Relaxed structures: Fm-3m PbTe(110) on Pnma GdScO3(100)

3 cells of PbTe(110) on 2 of GdScO3(100), with [1-1-2] along [010]; the film is strained by −0.8% and −3.3% in the plane and +1.9% along its normal. The learned potential PET-MAD placed the film on the substrate, for up to three pairs of terminations. DFT then relaxed up to 6 Å on each side of the interface, with the rest of the substrate held and the rest of the film rigid, and the same atoms of each slab alone.

The interface (28 Gd, 84 O, 30 Pb, 28 Sc and 30 Te atoms), relaxed in r2SCAN+rVV10:
200
Lattice="0 7.9097 0 -10.9026 0 0 0 0 56" pbc="T T F"
O -7.445 0.139 6.939
O -1.994 0.139 6.939
O -7.445 3.818 6.938
O -1.994 3.818 6.938
O -10.326 1.98 7.384
O -4.874 1.98 7.384
Gd -8.085 5.934 7.618
Gd -2.633 5.934 7.618
Sc -5.626 0.117 7.791
Sc -0.175 0.117 7.791
Sc -5.627 3.841 7.79
Sc -0.176 3.841 7.79
Gd -8.239 1.981 7.932
Gd -2.788 1.981 7.932
O -5.97 5.934 7.956
O -0.519 5.934 7.956
O -9.327 4.501 8.881
O -3.875 4.501 8.881
O -9.326 7.364 8.881
O -3.875 7.364 8.881
O -6.475 0.512 9.534
O -1.024 0.512 9.534
O -6.477 3.441 9.533
O -1.025 3.441 9.533
O -8.901 1.978 10.207
O -3.45 1.978 10.207
Gd -10.753 5.933 10.208
Gd -5.302 5.933 10.208
Sc -8.212 0.018 10.559
Sc -2.761 0.018 10.559
Sc -8.212 3.937 10.56
Sc -2.761 3.937 10.56
O -7.498 5.933 10.802
O -2.046 5.933 10.802
Gd -5.563 1.978 10.95
Gd -0.112 1.978 10.95
O -9.837 4.496 11.713
O -4.386 4.496 11.713
O -9.836 7.369 11.713
O -4.384 7.369 11.713
O -7.136 0.512 12.304
O -1.685 0.512 12.304
O -7.136 3.443 12.304
O -1.685 3.443 12.304
O -10.223 1.977 13.118
O -4.771 1.977 13.118
Gd -8.277 5.932 13.059
Gd -2.825 5.932 13.059
Sc -5.451 0 13.417
Sc 0 0 13.417
Sc -5.451 3.955 13.417
Sc 0 3.955 13.417
O -6.131 5.932 13.716
O -0.68 5.932 13.716
Gd -8.077 1.977 13.775
Gd -2.626 1.977 13.775
O -9.218 4.467 14.53
O -3.767 4.467 14.53
O -9.218 7.398 14.53
O -3.767 7.398 14.53
O -6.492 0.512 15.174
O -1.041 0.512 15.174
O -6.492 3.443 15.174
O -1.041 3.443 15.174
Gd -10.803 5.932 15.929
Gd -5.352 5.932 15.929
O -8.857 1.977 15.988
O -3.406 1.977 15.988
Sc -8.177 0 16.287
Sc -2.726 0 16.287
Sc -8.177 3.955 16.287
Sc -2.726 3.955 16.287
Gd -5.551 1.977 16.645
Gd -0.1 1.977 16.645
O -7.497 5.932 16.587
O -2.046 5.932 16.587
O -9.862 4.467 17.401
O -4.41 4.467 17.401
O -9.862 7.398 17.401
O -4.41 7.398 17.401
O -7.136 0.512 18.044
O -1.685 0.512 18.044
O -7.136 3.443 18.044
O -1.685 3.443 18.044
Gd -8.277 5.932 18.799
Gd -2.825 5.932 18.799
O -10.223 1.977 18.858
O -4.771 1.977 18.858
Sc -5.451 0 19.157
Sc 0 0 19.157
Sc -5.451 3.955 19.157
Sc 0 3.955 19.157
Gd -8.077 1.977 19.515
Gd -2.626 1.977 19.515
O -6.131 5.932 19.457
O -0.68 5.932 19.457
O -9.218 4.467 20.271
O -3.767 4.467 20.271
O -9.218 7.398 20.271
O -3.767 7.398 20.271
O -6.522 0.519 20.882
O -1.038 0.502 20.913
O -1.063 3.408 20.882
O -6.506 3.464 20.891
Gd -5.36 5.902 21.64
Gd -10.783 5.959 21.641
O -8.843 1.98 21.792
O -3.385 1.971 21.75
Sc -8.159 0.006 22.049
Sc -2.712 0.003 22.014
Sc -2.704 3.936 22.017
Sc -8.165 3.963 22.038
O -2.037 5.927 22.26
Gd -5.577 1.982 22.387
Gd -0.125 1.974 22.429
O -7.515 5.935 22.384
O -9.944 4.377 23.018
O -4.389 4.471 23.129
O -4.439 7.401 23.05
O -9.879 7.45 23.148
O -7.065 0.554 23.741
O -7 3.424 23.722
O -1.675 0.468 23.825
O -1.672 3.428 23.789
Gd -2.672 5.914 24.466
O -4.802 1.951 24.592
O -10.432 1.981 24.714
Gd -8.196 5.973 24.651
Sc -10.786 4.061 24.811
Sc -5.355 7.794 24.773
Sc -5.336 4.027 24.88
Sc -10.783 7.836 24.936
Gd -8.225 2.062 25.129
O -0.569 5.934 25.131
Gd -2.752 1.943 25.213
O -6.091 5.921 25.261
O -8.976 4.137 25.588
O -3.69 7.433 25.748
O -3.488 4.267 25.821
O -8.924 7.822 25.789
Pb -4.084 5.774 27.611
Te -6.135 2.879 27.693
Te -1.931 0.445 27.98
Pb -7.879 0.107 28.195
Pb -0.41 3.069 28.274
Te -9.574 5.613 28.294
Pb -4.068 1.67 30.102
Pb -7.597 4.314 30.172
Te -2.331 4.373 30.164
Te -9.513 1.734 30.31
Pb -0.399 6.941 30.376
Te -5.835 6.976 30.356
Pb -7.692 0.387 32.661
Te -2.241 0.387 32.661
Te -5.875 3.024 32.661
Pb -0.424 3.024 32.661
Te -9.509 5.66 32.661
Pb -4.058 5.66 32.661
Te -9.509 1.705 35.006
Pb -4.058 1.705 35.006
Pb -7.692 4.342 35.006
Te -2.241 4.342 35.006
Te -5.875 6.978 35.006
Pb -0.424 6.978 35.006
Pb -7.692 0.387 37.352
Te -2.241 0.387 37.352
Te -5.875 3.024 37.352
Pb -0.424 3.024 37.352
Te -9.509 5.66 37.352
Pb -4.058 5.66 37.352
Te -9.509 1.705 39.697
Pb -4.058 1.705 39.697
Pb -7.692 4.342 39.697
Te -2.241 4.342 39.697
Te -5.875 6.978 39.697
Pb -0.424 6.978 39.697
Pb -7.692 0.387 42.043
Te -2.241 0.387 42.043
Te -5.875 3.024 42.043
Pb -0.424 3.024 42.043
Te -9.509 5.66 42.043
Pb -4.058 5.66 42.043
Te -9.509 1.705 44.388
Pb -4.058 1.705 44.388
Pb -7.692 4.342 44.388
Te -2.241 4.342 44.388
Te -5.875 6.978 44.388
Pb -0.424 6.978 44.388
Te -2.244 0.384 46.848
Te -5.878 3.021 46.848
Te -9.512 5.658 46.848
Pb -7.692 0.385 46.971
Pb -0.424 3.022 46.971
Pb -4.058 5.658 46.971
Pb -4.054 1.717 48.95
Pb -7.689 4.354 48.95
Pb -0.42 6.99 48.95
Te -9.513 1.7 49.113
Te -2.245 4.337 49.113
Te -5.879 6.973 49.113

The strained slab of Fm-3m PbTe(110) alone (30 Pb and 30 Te atoms), relaxed in r2SCAN+rVV10:
60
Lattice="0 7.9097 0 -10.9026 0 0 0 0 34.56" pbc="T T F"
Te -2.288 0.357 6.695
Te -5.923 2.994 6.695
Te -9.556 5.631 6.694
Pb -7.675 0.47 6.913
Pb -0.407 3.107 6.913
Pb -4.041 5.743 6.914
Pb -4.095 1.692 8.841
Pb -7.729 4.33 8.841
Pb -0.46 6.965 8.841
Te -9.565 1.683 8.996
Te -2.297 4.318 8.996
Te -5.931 6.956 8.996
Pb -7.731 0.38 11.417
Te -2.28 0.38 11.417
Te -5.914 3.017 11.417
Pb -0.463 3.017 11.417
Te -9.548 5.653 11.417
Pb -4.097 5.653 11.417
Te -9.548 1.698 13.762
Pb -4.097 1.698 13.762
Pb -7.731 4.335 13.762
Te -2.28 4.335 13.762
Te -5.914 6.971 13.762
Pb -0.463 6.971 13.762
Pb -7.731 0.38 16.108
Te -2.28 0.38 16.108
Te -5.914 3.017 16.108
Pb -0.463 3.017 16.108
Te -9.548 5.653 16.108
Pb -4.097 5.653 16.108
Te -9.548 1.698 18.453
Pb -4.097 1.698 18.453
Pb -7.731 4.335 18.453
Te -2.28 4.335 18.453
Te -5.914 6.971 18.453
Pb -0.463 6.971 18.453
Pb -7.731 0.38 20.799
Te -2.28 0.38 20.799
Te -5.914 3.017 20.799
Pb -0.463 3.017 20.799
Te -9.548 5.653 20.799
Pb -4.097 5.653 20.799
Te -9.548 1.698 23.144
Pb -4.097 1.698 23.144
Pb -7.731 4.335 23.144
Te -2.28 4.335 23.144
Te -5.914 6.971 23.144
Pb -0.463 6.971 23.144
Te -2.283 0.378 25.604
Te -5.917 3.014 25.604
Te -9.551 5.651 25.604
Pb -7.731 0.378 25.727
Pb -0.463 3.015 25.727
Pb -4.097 5.651 25.727
Pb -4.093 1.71 27.706
Pb -7.727 4.347 27.706
Pb -0.459 6.984 27.706
Te -9.552 1.693 27.868
Te -2.284 4.33 27.868
Te -5.918 6.967 27.868
